Relaxed structures from a DFT study of F on C's site at the Si core of the basal 90° Shockley partial in SiC (P63mc)

They can include metastable forms and reference structures, such as a clean host or a free molecule. Learned potentials proposed many of the starting structures, and made any amorphous part.

The defect in the dipole's cell (C447FSi448, charge -1), relaxed in r2SCAN:
896
Lattice="19.5527 -20.1928 -1.5565 17.7566 20.1928 1.5522 0 0 12.3107" pbc="T T T"
Si 8.972 -2.388 -0.185
C 8.887 -5.509 -0.064
C 17.602 -17.954 -0.016
Si 19.388 -17.336 -0.011
C 19.469 -15.443 -0.013
Si 15.971 -14.763 -0.014
Si 21.254 -14.821 -0.014
C 15.986 -12.882 -0.013
C 21.29 -12.92 -0.016
Si 14.212 -12.272 -0.013
Si 19.519 -12.284 -0.014
Si 24.856 -12.308 -0.023
C 14.205 -10.399 -0.013
C 19.52 -10.394 -0.013
C 24.863 -10.4 -0.018
Si 12.428 -9.794 -0.014
Si 17.742 -9.761 -0.012
Si 23.078 -9.761 -0.015
Si 28.431 -9.751 -0.02
C 12.408 -7.919 -0.019
C 17.714 -7.871 -0.011
C 23.06 -7.859 -0.012
C 28.436 -7.824 -0.015
Si 8.881 -7.359 -0.035
Si 14.167 -7.283 -0.012
Si 19.483 -7.241 -0.01
Si 24.84 -7.213 -0.013
Si 30.221 -7.179 -0.017
C 14.124 -5.406 -0.009
C 19.424 -5.353 -0.008
C 24.792 -5.324 -0.01
C 30.241 -5.253 -0.018
Si 10.641 -4.89 -0.019
Si 5.408 -4.817 -0.022
Si 15.868 -4.748 -0.006
Si 21.189 -4.71 -0.009
Si 26.575 -4.655 -0.006
Si 32.066 -4.667 -0.015
C 10.65 -3.058 -0.009
C 5.491 -2.929 -0.02
C 15.767 -2.857 0.003
C 21.069 -2.817 -0.008
C 26.463 -2.796 -0.002
C 32.153 -2.763 -0.021
Si 13.984 -2.254 0.004
Si 3.791 -2.24 0.009
Si 19.257 -2.2 -0.002
Si 24.618 -2.155 -0.006
Si 30.356 -2.065 -0.025
C 13.781 -0.365 0.029
C 19.046 -0.314 0.007
C 24.261 -0.277 -0.019
C 36.025 -0.297 -0.01
C 4.06 -0.347 0.069
Si 5.936 0.242 0.12
Si 11.989 0.23 0.071
Si 27.167 0.248 0.376
Si 9.406 0.204 1.201
F 28.679 0.44 1.345
C 8.071 -3.032 1.362
C 8.97 2.096 1.412
C 20.246 -17.977 1.531
Si 16.757 -17.306 1.526
C 22.129 -15.465 1.527
C 16.826 -15.418 1.526
Si 18.599 -14.8 1.527
Si 23.927 -14.849 1.519
C 13.33 -12.878 1.528
C 18.632 -12.906 1.526
C 23.958 -12.939 1.519
Si 16.865 -12.271 1.527
Si 22.182 -12.295 1.524
C 11.548 -10.415 1.526
C 16.862 -10.391 1.527
C 22.188 -10.398 1.525
C 27.539 -10.405 1.518
Si 9.771 -9.816 1.524
Si 15.084 -9.774 1.527
Si 20.406 -9.762 1.527
Si 25.758 -9.751 1.521
C 9.762 -7.949 1.511
C 15.058 -7.892 1.525
C 20.382 -7.864 1.529
C 25.754 -7.834 1.525
Si 11.526 -7.329 1.525
Si 16.819 -7.255 1.529
Si 22.158 -7.23 1.527
Si 27.539 -7.172 1.527
C 6.255 -5.461 1.514
C 11.504 -5.467 1.529
C 16.764 -5.371 1.532
C 22.101 -5.339 1.53
C 27.529 -5.258 1.528
Si 8.027 -4.882 1.457
Si 13.237 -4.788 1.529
Si 18.519 -4.726 1.533
Si 23.875 -4.688 1.53
Si 29.332 -4.578 1.52
C 2.89 -2.872 1.539
C 13.163 -2.896 1.542
C 18.402 -2.834 1.538
C 23.75 -2.795 1.534
C 29.369 -2.641 1.51
Si 6.372 -2.361 1.525
Si 11.393 -2.312 1.526
Si 16.604 -2.216 1.544
Si 21.928 -2.183 1.535
Si 33.108 -2.157 1.523
Si 27.461 -1.966 1.483
C 1.353 -0.315 1.548
C 21.69 -0.299 1.543
C 33.382 -0.261 1.501
Si 19.894 0.325 1.547
Si 35.182 0.348 1.524
Si 25.129 0.498 1.468
Si 30.289 0.614 1.474
C 3.363 2.195 1.548
C 19.726 2.218 1.547
C 30.207 2.424 1.542
Si 5.189 2.798 1.542
Si 10.754 2.76 1.514
Si 16.154 2.823 1.548
Si 21.476 2.856 1.548
Si 31.946 2.981 1.536
C 5.256 4.698 1.533
C 10.69 4.663 1.529
C 16.067 4.715 1.544
C 21.399 4.743 1.55
C 31.965 4.837 1.539
Si 7.062 5.311 1.506
Si 12.471 5.321 1.539
Si 17.839 5.355 1.545
Si 28.431 5.439 1.549
C 7.081 7.232 1.524
C 12.444 7.232 1.539
C 17.797 7.252 1.544
C 23.12 7.271 1.549
C 28.429 7.31 1.543
Si 10.655 7.862 1.535
Si 16.013 7.874 1.543
Si 21.345 7.88 1.546
Si 26.654 7.9 1.55
C 10.656 9.781 1.538
C 16.005 9.77 1.542
C 21.329 9.76 1.543
C 26.644 9.765 1.539
Si 14.226 10.412 1.541
Si 19.558 10.394 1.543
Si 24.868 10.373 1.541
C 24.864 12.243 1.535
C 14.247 12.319 1.544
C 19.571 12.286 1.543
Si 16.036 12.936 1.544
Si 21.347 12.894 1.541
C 16.092 14.83 1.546
C 21.388 14.777 1.541
Si 17.889 15.452 1.547
Si 16.256 18 1.549
C 11.153 -0.421 1.592
C 16.385 -0.33 1.562
Si 3.159 0.303 1.565
Si 14.567 0.286 1.585
C 14.381 2.18 1.551
C 24.934 2.349 1.563
Si 26.709 2.901 1.595
C 26.684 4.793 1.575
Si 23.155 5.388 1.556
C 18.006 17.349 1.553
C 6.747 -0.525 1.756
C 8.278 -0.529 2.47
Si 8.807 -2.36 2.905
Si 8.88 -7.347 3.045
C 8.876 -5.485 3.019
Si 10.614 -4.835 3.049
C 26.505 -2.684 3.044
Si 30.343 -2.048 3.043
C 24.396 -0.252 3.04
C 30.818 -0.181 3.012
Si 7.946 2.721 2.97
C 7.959 4.644 3.024
C 17.594 -17.957 3.066
Si 19.382 -17.337 3.069
C 19.465 -15.444 3.066
Si 15.959 -14.775 3.065
Si 21.251 -14.82 3.065
C 15.983 -12.891 3.065
C 21.287 -12.92 3.063
Si 14.211 -12.276 3.068
Si 19.516 -12.285 3.066
Si 24.858 -12.309 3.055
C 14.207 -10.403 3.066
C 19.52 -10.394 3.066
C 24.865 -10.399 3.06
Si 12.43 -9.799 3.064
Si 17.741 -9.763 3.067
Si 23.082 -9.757 3.063
Si 28.43 -9.748 3.058
C 12.414 -7.929 3.059
C 17.714 -7.872 3.068
C 23.067 -7.85 3.065
C 28.435 -7.82 3.064
Si 14.169 -7.284 3.063
Si 19.483 -7.241 3.068
Si 24.849 -7.199 3.064
Si 30.22 -7.175 3.063
C 14.127 -5.407 3.064
C 19.424 -5.353 3.072
C 24.811 -5.299 3.066
C 30.238 -5.249 3.063
Si 5.408 -4.822 3.063
Si 15.867 -4.746 3.071
Si 21.189 -4.71 3.071
Si 32.063 -4.663 3.063
Si 26.592 -4.6 3.055
C 5.497 -2.944 3.071
C 10.573 -2.939 3.056
C 15.763 -2.853 3.079
C 21.067 -2.819 3.076
C 32.147 -2.762 3.063
Si 3.786 -2.249 3.078
Si 13.975 -2.247 3.086
Si 19.257 -2.2 3.078
Si 24.654 -2.132 3.053
C 3.978 -0.351 3.107
C 13.695 -0.365 3.141
C 19.04 -0.316 3.078
C 36.014 -0.296 3.073
Si 5.77 0.24 3.144
Si 0.515 0.324 3.091
Si 17.244 0.311 3.089
Si 22.556 0.35 3.065
Si 32.594 0.391 3.062
C 6.075 2.131 3.065
C 11.663 2.122 3.085
C 17.069 2.205 3.084
C 22.359 2.24 3.089
C 32.745 2.284 3.076
Si 2.499 2.832 3.091
Si 13.453 2.785 3.09
Si 18.827 2.841 3.083
Si 24.088 2.908 3.107
Si 29.295 2.98 3.101
C 13.377 4.685 3.08
C 18.741 4.73 3.084
C 24.038 4.784 3.103
C 29.312 4.841 3.083
Si 9.762 5.284 3.063
Si 15.158 5.339 3.083
Si 20.504 5.368 3.086
Si 25.798 5.409 3.104
Si 31.079 5.441 3.082
C 9.76 7.213 3.072
C 15.121 7.244 3.082
C 20.463 7.259 3.084
C 25.776 7.287 3.09
Si 7.98 7.869 3.066
Si 13.333 7.869 3.08
Si 18.684 7.877 3.083
Si 24 7.887 3.086
Si 29.311 7.911 3.082
C 13.329 9.777 3.08
C 18.671 9.765 3.081
C 23.985 9.759 3.08
Si 11.549 10.434 3.077
Si 16.898 10.402 3.081
Si 22.213 10.382 3.081
C 16.917 12.301 3.081
C 22.216 12.265 3.079
C 11.561 12.361 3.079
Si 18.698 12.918 3.082
Si 23.989 12.861 3.073
Si 13.359 12.968 3.08
C 18.752 14.809 3.084
C 13.401 14.87 3.081
Si 20.538 15.425 3.083
Si 15.213 15.477 3.083
C 15.324 17.377 3.085
Si 18.913 17.98 3.092
Si 11.819 0.221 3.187
C 27.575 2.281 3.153
Si 27.827 0.368 3.589
Si 8.341 0.213 4.292
C 8.057 -3.01 4.495
Si 29.935 0.542 4.51
C 8.799 2.082 4.501
C 20.244 -17.977 4.605
C 22.128 -15.464 4.601
C 16.814 -15.429 4.604
Si 18.592 -14.806 4.605
Si 23.926 -14.848 4.594
C 13.326 -12.889 4.606
C 18.627 -12.91 4.604
C 23.957 -12.938 4.594
Si 16.86 -12.278 4.605
Si 22.182 -12.294 4.6
C 11.549 -10.415 4.602
C 16.86 -10.395 4.606
C 22.19 -10.395 4.602
C 27.538 -10.405 4.594
Si 9.771 -9.818 4.598
Si 15.083 -9.774 4.604
Si 20.408 -9.759 4.604
Si 25.759 -9.748 4.599
C 9.762 -7.952 4.584
C 15.058 -7.89 4.604
C 20.386 -7.861 4.606
C 25.755 -7.828 4.602
Si 11.524 -7.327 4.589
Si 16.819 -7.254 4.606
Si 22.164 -7.223 4.605
Si 27.537 -7.162 4.602
C 6.256 -5.467 4.596
C 11.503 -5.461 4.582
C 16.763 -5.37 4.61
C 22.112 -5.329 4.609
C 27.522 -5.231 4.607
Si 8.019 -4.873 4.555
Si 13.243 -4.799 4.603
Si 18.518 -4.726 4.611
Si 23.891 -4.67 4.606
Si 29.324 -4.575 4.598
C 2.892 -2.867 4.619
C 13.177 -2.918 4.614
C 18.401 -2.834 4.615
C 23.786 -2.77 4.61
C 29.325 -2.605 4.598
Si 11.412 -2.365 4.626
Si 6.377 -2.302 4.607
Si 16.605 -2.216 4.619
Si 21.939 -2.176 4.611
Si 33.113 -2.163 4.596
Si 27.353 -2.016 4.619
C 1.369 -0.316 4.638
C 16.399 -0.33 4.626
C 21.683 -0.296 4.594
C 33.374 -0.271 4.606
Si 14.593 0.288 4.641
Si 19.888 0.325 4.609
Si 35.172 0.345 4.615
C 3.378 2.188 4.632
C 14.397 2.182 4.624
C 19.719 2.219 4.621
C 24.963 2.276 4.644
C 30.155 2.389 4.63
Si 10.685 2.688 4.598
Si 5.21 2.783 4.625
Si 16.162 2.826 4.623
Si 21.467 2.859 4.623
Si 31.9 2.942 4.619
C 10.657 4.623 4.609
C 5.263 4.688 4.613
C 16.072 4.717 4.621
C 21.396 4.746 4.624
C 26.675 4.8 4.648
C 31.951 4.815 4.618
Si 7.069 5.298 4.585
Si 12.454 5.301 4.615
Si 17.842 5.357 4.622
Si 23.148 5.404 4.628
Si 28.431 5.432 4.629
C 7.083 7.224 4.601
C 12.436 7.222 4.616
C 17.799 7.253 4.622
C 23.117 7.281 4.625
C 28.429 7.306 4.623
Si 10.653 7.864 4.611
Si 16.014 7.875 4.62
Si 21.343 7.883 4.623
Si 26.654 7.898 4.625
C 10.656 9.782 4.613
C 16.005 9.77 4.619
C 21.327 9.762 4.62
C 26.643 9.763 4.615
Si 14.227 10.414 4.617
Si 19.557 10.394 4.62
Si 24.869 10.374 4.617
C 24.865 12.247 4.611
C 14.247 12.322 4.617
C 19.57 12.285 4.62
Si 16.036 12.937 4.619
Si 21.346 12.893 4.619
C 16.091 14.832 4.62
C 21.387 14.776 4.62
Si 17.888 15.453 4.623
C 18.004 17.352 4.629
Si 16.252 18.001 4.625
C 6.596 -0.405 4.685
Si 3.187 0.298 4.665
Si 25.102 0.378 4.652
Si 26.699 2.919 4.668
C 11.023 -0.535 4.836
C 26.817 -0.231 4.988
C 9.481 -0.556 5.513
Si 8.972 -2.388 5.97
C 17.595 -17.961 6.138
Si 19.383 -17.339 6.143
C 19.465 -15.447 6.142
Si 15.945 -14.792 6.142
Si 21.252 -14.822 6.141
C 15.974 -12.902 6.142
C 21.288 -12.92 6.14
Si 14.207 -12.275 6.142
Si 19.516 -12.286 6.141
Si 24.856 -12.307 6.132
C 14.204 -10.401 6.142
C 19.52 -10.395 6.142
C 24.865 -10.398 6.137
Si 12.427 -9.794 6.141
Si 17.742 -9.763 6.143
Si 23.083 -9.754 6.14
Si 28.431 -9.752 6.132
C 12.408 -7.919 6.136
C 17.715 -7.871 6.144
C 23.07 -7.846 6.143
C 28.437 -7.826 6.135
Si 8.88 -7.36 6.12
Si 14.166 -7.283 6.143
Si 19.484 -7.24 6.145
Si 24.853 -7.196 6.142
Si 30.227 -7.192 6.129
C 8.887 -5.509 6.092
C 14.123 -5.406 6.146
C 19.426 -5.351 6.148
C 24.819 -5.29 6.148
C 30.253 -5.279 6.123
Si 10.641 -4.89 6.136
Si 5.407 -4.817 6.133
Si 15.867 -4.747 6.149
Si 21.191 -4.707 6.147
Si 32.073 -4.679 6.136
C 10.65 -3.058 6.146
C 5.491 -2.93 6.135
C 21.069 -2.814 6.149
C 32.163 -2.776 6.132
Si 30.369 -2.1 6.117
C 24.21 -0.26 6.15
C 36.022 -0.3 6.145
C 30.676 -0.216 6.087
Si 32.506 0.376 6.126
C 11.689 2.123 6.141
Si 7.958 2.725 6.089
C 7.963 4.647 6.123
Si 9.763 5.288 6.142
C 9.761 7.216 6.149
Si 7.98 7.869 6.143
Si 26.611 -4.611 6.171
C 15.766 -2.856 6.157
C 26.558 -2.696 6.221
Si 13.984 -2.253 6.159
Si 3.792 -2.24 6.164
Si 19.256 -2.198 6.153
Si 24.64 -2.115 6.172
C 13.781 -0.365 6.184
C 4.061 -0.347 6.223
C 19.043 -0.313 6.158
Si 11.99 0.23 6.226
Si 0.508 0.324 6.164
Si 17.236 0.311 6.169
Si 22.477 0.347 6.151
C 6.106 2.14 6.181
C 17.065 2.205 6.165
C 22.343 2.243 6.16
C 32.714 2.263 6.154
Si 2.496 2.835 6.165
Si 13.466 2.797 6.153
Si 18.826 2.84 6.163
Si 24.07 2.926 6.163
Si 29.266 2.939 6.18
Si 34.492 2.873 6.156
C 13.383 4.692 6.155
C 18.741 4.729 6.162
C 24.03 4.796 6.163
C 29.298 4.816 6.171
Si 15.161 5.342 6.157
Si 20.505 5.368 6.164
Si 25.791 5.421 6.178
Si 31.066 5.424 6.159
C 15.123 7.245 6.158
C 20.464 7.259 6.162
C 25.773 7.295 6.166
Si 13.334 7.868 6.154
Si 18.684 7.877 6.161
Si 23.997 7.89 6.164
Si 29.311 7.913 6.159
C 13.331 9.774 6.154
C 18.671 9.765 6.159
C 23.984 9.761 6.158
Si 11.551 10.429 6.151
Si 16.897 10.403 6.158
Si 22.212 10.383 6.159
C 11.567 12.349 6.15
C 16.916 12.302 6.158
C 22.216 12.265 6.157
Si 18.697 12.919 6.159
Si 23.99 12.859 6.152
Si 13.361 12.964 6.154
C 18.751 14.81 6.161
C 13.406 14.865 6.154
Si 20.538 15.428 6.161
Si 15.215 15.475 6.158
C 15.327 17.373 6.16
Si 18.914 17.981 6.171
Si 5.937 0.242 6.276
C 27.514 2.342 6.254
Si 27.14 0.538 6.629
Si 9.406 0.204 7.356
C 8.071 -3.032 7.517
Si 8.027 -4.882 7.612
Si 25.053 0.53 7.623
C 8.971 2.096 7.567
C 20.248 -17.978 7.683
C 22.13 -15.465 7.681
C 16.817 -15.427 7.679
Si 18.594 -14.804 7.679
Si 23.928 -14.849 7.674
C 13.329 -12.881 7.682
C 18.628 -12.909 7.68
C 23.958 -12.939 7.673
Si 16.86 -12.278 7.679
Si 22.183 -12.294 7.677
C 11.548 -10.413 7.681
C 16.86 -10.395 7.68
C 22.19 -10.395 7.679
C 27.539 -10.407 7.672
Si 9.77 -9.816 7.679
Si 15.083 -9.775 7.681
Si 20.408 -9.76 7.681
Si 25.759 -9.752 7.676
C 9.761 -7.949 7.666
C 15.058 -7.892 7.68
C 20.385 -7.862 7.683
C 25.757 -7.834 7.68
Si 11.525 -7.329 7.681
Si 16.819 -7.255 7.683
Si 22.161 -7.226 7.683
Si 27.545 -7.185 7.68
C 6.255 -5.461 7.67
C 11.504 -5.467 7.684
C 16.763 -5.37 7.687
C 22.107 -5.334 7.685
C 27.551 -5.274 7.687
Si 13.236 -4.788 7.685
Si 18.518 -4.725 7.687
Si 23.882 -4.678 7.684
Si 29.377 -4.651 7.678
C 2.89 -2.873 7.694
C 13.163 -2.896 7.697
C 18.4 -2.833 7.692
C 23.757 -2.788 7.689
C 29.452 -2.758 7.679
Si 6.372 -2.361 7.68
Si 11.393 -2.311 7.681
Si 16.603 -2.215 7.698
Si 21.925 -2.177 7.691
Si 33.115 -2.166 7.676
Si 27.649 -2.101 7.739
C 11.154 -0.421 7.747
C 1.356 -0.317 7.701
C 16.386 -0.329 7.717
C 21.666 -0.296 7.699
C 33.378 -0.275 7.652
Si 3.16 0.302 7.719
Si 14.568 0.286 7.74
Si 19.881 0.326 7.703
Si 35.174 0.34 7.676
Si 29.938 0.392 7.677
C 3.365 2.194 7.703
C 14.381 2.18 7.706
C 19.721 2.22 7.702
C 30.096 2.288 7.713
C 24.9 2.392 7.724
Si 5.19 2.797 7.697
Si 10.754 2.76 7.669
Si 16.154 2.823 7.703
Si 21.47 2.86 7.703
Si 31.866 2.897 7.696
C 5.256 4.698 7.688
C 10.69 4.663 7.684
C 16.068 4.715 7.699
C 21.397 4.746 7.706
C 26.667 4.841 7.736
C 31.929 4.783 7.697
Si 7.062 5.311 7.661
Si 12.471 5.321 7.694
Si 17.84 5.355 7.701
Si 23.152 5.395 7.712
Si 28.428 5.451 7.704
C 7.081 7.232 7.678
C 12.445 7.232 7.694
C 17.798 7.252 7.699
C 23.12 7.277 7.705
C 28.428 7.318 7.698
Si 10.656 7.863 7.689
Si 16.013 7.874 7.698
Si 21.344 7.881 7.702
Si 26.651 7.903 7.704
C 10.657 9.781 7.691
C 16.005 9.769 7.697
C 21.328 9.761 7.698
C 26.642 9.767 7.694
Si 14.226 10.411 7.695
Si 19.558 10.394 7.698
Si 24.867 10.374 7.696
C 24.864 12.244 7.69
C 14.246 12.319 7.694
C 19.57 12.286 7.698
Si 16.035 12.936 7.697
Si 21.346 12.894 7.696
C 16.091 14.83 7.698
C 21.388 14.778 7.696
Si 17.888 15.452 7.7
C 18.004 17.348 7.706
Si 16.253 17.998 7.701
Si 26.66 2.983 7.773
C 6.748 -0.525 7.912
C 28.182 -0.255 7.918
C 8.278 -0.529 8.625
Si 8.807 -2.36 9.06
Si 7.946 2.721 9.125
C 17.601 -17.957 9.212
Si 19.386 -17.336 9.218
C 19.466 -15.444 9.218
Si 15.962 -14.773 9.219
Si 21.252 -14.82 9.217
C 15.983 -12.889 9.221
C 21.288 -12.92 9.216
Si 14.211 -12.274 9.221
Si 19.517 -12.284 9.217
Si 24.858 -12.31 9.21
C 14.207 -10.402 9.22
C 19.52 -10.394 9.219
C 24.866 -10.401 9.214
Si 12.43 -9.798 9.22
Si 17.741 -9.763 9.219
Si 23.083 -9.757 9.218
Si 28.432 -9.756 9.213
C 12.414 -7.929 9.215
C 17.714 -7.872 9.221
C 23.069 -7.849 9.221
C 28.439 -7.834 9.219
Si 8.88 -7.346 9.201
Si 14.169 -7.284 9.218
Si 19.482 -7.241 9.222
Si 24.852 -7.202 9.219
Si 30.228 -7.195 9.225
C 8.876 -5.484 9.175
C 14.126 -5.407 9.219
C 19.423 -5.353 9.225
C 24.818 -5.298 9.219
C 30.256 -5.28 9.233
Si 5.408 -4.822 9.219
Si 10.614 -4.834 9.204
Si 15.867 -4.746 9.226
Si 21.187 -4.71 9.224
Si 32.08 -4.687 9.224
Si 26.609 -4.63 9.211
C 5.496 -2.944 9.227
C 10.573 -2.938 9.211
C 15.763 -2.852 9.235
C 21.06 -2.819 9.226
C 32.18 -2.792 9.228
C 26.55 -2.709 9.195
Si 3.786 -2.25 9.233
Si 13.975 -2.247 9.241
Si 19.252 -2.2 9.232
Si 24.656 -2.128 9.198
Si 30.401 -2.102 9.22
C 19.036 -0.315 9.238
C 36.023 -0.299 9.221
C 24.35 -0.249 9.188
C 30.833 -0.239 9.173
Si 0.519 0.323 9.242
Si 17.242 0.312 9.246
Si 22.53 0.35 9.221
Si 32.577 0.368 9.199
C 6.075 2.131 9.22
C 11.663 2.122 9.241
C 17.068 2.206 9.241
C 22.348 2.241 9.247
C 32.729 2.262 9.226
Si 2.5 2.832 9.244
Si 13.454 2.785 9.245
Si 18.826 2.842 9.24
Si 34.5 2.876 9.226
Si 29.283 2.995 9.245
C 7.959 4.644 9.179
C 13.378 4.685 9.235
C 18.741 4.73 9.24
C 29.306 4.85 9.237
Si 9.762 5.284 9.218
Si 15.159 5.339 9.238
Si 20.504 5.369 9.243
Si 31.074 5.437 9.235
C 9.761 7.213 9.227
C 15.122 7.243 9.237
C 20.464 7.259 9.241
Si 7.98 7.868 9.22
Si 13.334 7.868 9.235
Si 18.684 7.877 9.238
Si 23.996 7.893 9.245
Si 29.31 7.914 9.237
C 13.331 9.775 9.235
C 18.671 9.765 9.237
C 23.983 9.762 9.236
Si 11.551 10.429 9.232
Si 16.897 10.402 9.236
Si 22.211 10.384 9.237
C 16.915 12.301 9.236
C 22.215 12.266 9.235
C 11.564 12.352 9.233
Si 18.697 12.918 9.237
Si 23.989 12.862 9.228
Si 13.361 12.961 9.234
C 18.751 14.808 9.238
C 13.407 14.86 9.234
Si 20.537 15.425 9.238
Si 15.217 15.473 9.238
C 15.329 17.371 9.24
Si 18.913 17.979 9.246
C 3.978 -0.351 9.262
C 13.695 -0.364 9.297
Si 5.77 0.24 9.299
Si 11.819 0.221 9.342
C 27.538 2.361 9.31
Si 24.068 2.924 9.271
C 24.03 4.797 9.265
Si 25.787 5.429 9.272
C 25.771 7.301 9.25
Si 27.878 0.543 9.614
Si 8.341 0.213 10.447
Si 29.991 0.558 10.631
Si 23.927 -14.848 10.749
C 23.958 -12.938 10.749
C 9.763 -7.951 10.739
Si 11.525 -7.326 10.745
C 11.503 -5.461 10.737
Si 8.019 -4.872 10.711
C 8.057 -3.01 10.65
C 23.769 -2.782 10.744
C 33.404 -0.276 10.738
C 8.799 2.082 10.656
Si 7.069 5.298 10.741
C 20.246 -17.975 10.759
Si 16.76 -17.309 10.751
C 22.129 -15.463 10.756
C 16.826 -15.419 10.757
Si 18.601 -14.801 10.758
C 13.327 -12.882 10.76
C 18.632 -12.906 10.758
Si 16.866 -12.27 10.758
Si 22.182 -12.295 10.754
C 11.549 -10.414 10.759
C 16.862 -10.39 10.759
C 22.189 -10.398 10.756
C 27.539 -10.407 10.75
Si 9.772 -9.816 10.755
Si 15.084 -9.772 10.759
Si 20.407 -9.761 10.758
Si 25.758 -9.753 10.754
C 15.057 -7.889 10.759
C 20.383 -7.863 10.76
C 25.754 -7.836 10.758
Si 16.819 -7.255 10.761
Si 22.16 -7.228 10.76
Si 27.54 -7.18 10.755
C 6.256 -5.467 10.751
C 16.763 -5.371 10.764
C 22.107 -5.334 10.761
C 27.527 -5.261 10.758
Si 13.243 -4.799 10.759
Si 18.517 -4.726 10.765
Si 23.884 -4.681 10.758
Si 29.325 -4.589 10.758
C 2.893 -2.867 10.775
C 13.177 -2.918 10.769
C 18.4 -2.834 10.771
C 29.323 -2.609 10.754
Si 11.412 -2.365 10.781
Si 6.376 -2.302 10.762
Si 16.605 -2.216 10.774
Si 21.931 -2.18 10.758
Si 33.127 -2.167 10.758
Si 27.326 -2.105 10.8
C 6.596 -0.405 10.841
C 1.369 -0.316 10.793
C 16.398 -0.33 10.783
C 21.683 -0.299 10.757
Si 3.187 0.298 10.82
Si 14.592 0.288 10.798
Si 19.888 0.324 10.771
Si 35.19 0.344 10.759
Si 25.103 0.373 10.763
C 3.378 2.189 10.787
C 14.396 2.182 10.78
C 19.718 2.218 10.78
C 24.961 2.272 10.794
C 30.166 2.403 10.767
Si 10.685 2.688 10.753
Si 5.21 2.783 10.78
Si 16.161 2.826 10.779
Si 21.466 2.857 10.784
Si 31.912 2.949 10.766
C 10.657 4.623 10.764
C 5.263 4.688 10.768
C 16.072 4.716 10.777
C 21.395 4.745 10.784
C 26.671 4.809 10.81
C 31.954 4.819 10.771
Si 12.454 5.301 10.771
Si 17.842 5.356 10.778
Si 23.146 5.404 10.793
Si 28.428 5.441 10.786
C 7.084 7.224 10.756
C 12.437 7.221 10.771
C 17.799 7.253 10.777
C 23.116 7.282 10.785
C 28.428 7.311 10.777
Si 10.655 7.862 10.767
Si 16.014 7.874 10.775
Si 21.342 7.884 10.78
Si 26.652 7.902 10.785
C 10.658 9.779 10.77
C 16.005 9.77 10.775
C 21.327 9.763 10.776
C 26.642 9.766 10.773
Si 14.227 10.413 10.773
Si 19.557 10.394 10.776
Si 24.868 10.376 10.774
C 24.865 12.248 10.767
C 14.246 12.32 10.775
C 19.569 12.286 10.776
Si 16.036 12.935 10.775
Si 21.345 12.894 10.774
C 16.092 14.83 10.777
C 21.387 14.776 10.775
Si 17.889 15.452 10.779
C 18.007 17.35 10.784
Si 16.256 17.998 10.78
C 26.843 -0.282 10.886
Si 26.689 2.932 10.854
C 11.023 -0.534 10.992
C 9.481 -0.556 11.668
C 30.747 -0.177 12.213
Si 32.579 0.389 12.247
Si 7.957 2.725 12.244
Si 0.511 0.326 12.32
Si 17.237 0.311 12.326
Si 22.506 0.339 12.305
C 6.105 2.14 12.337
C 11.689 2.123 12.297
C 17.066 2.204 12.321
C 22.353 2.236 12.318
C 32.745 2.281 12.299
Si 2.496 2.836 12.319
Si 13.466 2.797 12.309
Si 18.826 2.839 12.32
Si 24.084 2.907 12.325
Si 29.274 2.949 12.315
C 7.963 4.647 12.279
C 13.383 4.692 12.311
C 18.741 4.728 12.319
C 24.035 4.783 12.323
C 29.303 4.824 12.319
Si 9.763 5.287 12.298
Si 15.161 5.342 12.313
Si 20.504 5.367 12.322
Si 25.796 5.411 12.346
Si 31.073 5.435 12.311
C 9.761 7.215 12.305
C 15.123 7.245 12.313
C 20.463 7.258 12.319
C 25.774 7.289 12.327
Si 7.98 7.868 12.299
Si 13.334 7.867 12.31
Si 18.684 7.877 12.317
Si 23.999 7.889 12.322
Si 29.311 7.914 12.315
C 13.331 9.774 12.311
C 18.671 9.765 12.315
C 23.985 9.76 12.314
Si 11.551 10.427 12.312
Si 16.897 10.402 12.314
Si 22.213 10.382 12.314
C 11.567 12.347 12.317
C 16.915 12.301 12.315
C 22.216 12.264 12.312
Si 18.698 12.918 12.315
Si 23.99 12.859 12.308
Si 13.362 12.961 12.316
C 18.751 14.809 12.317
C 13.41 14.86 12.32
Si 20.538 15.428 12.317
Si 15.219 15.472 12.318
C 15.336 17.369 12.321
Si 18.915 17.981 12.327
C 27.541 2.256 12.372
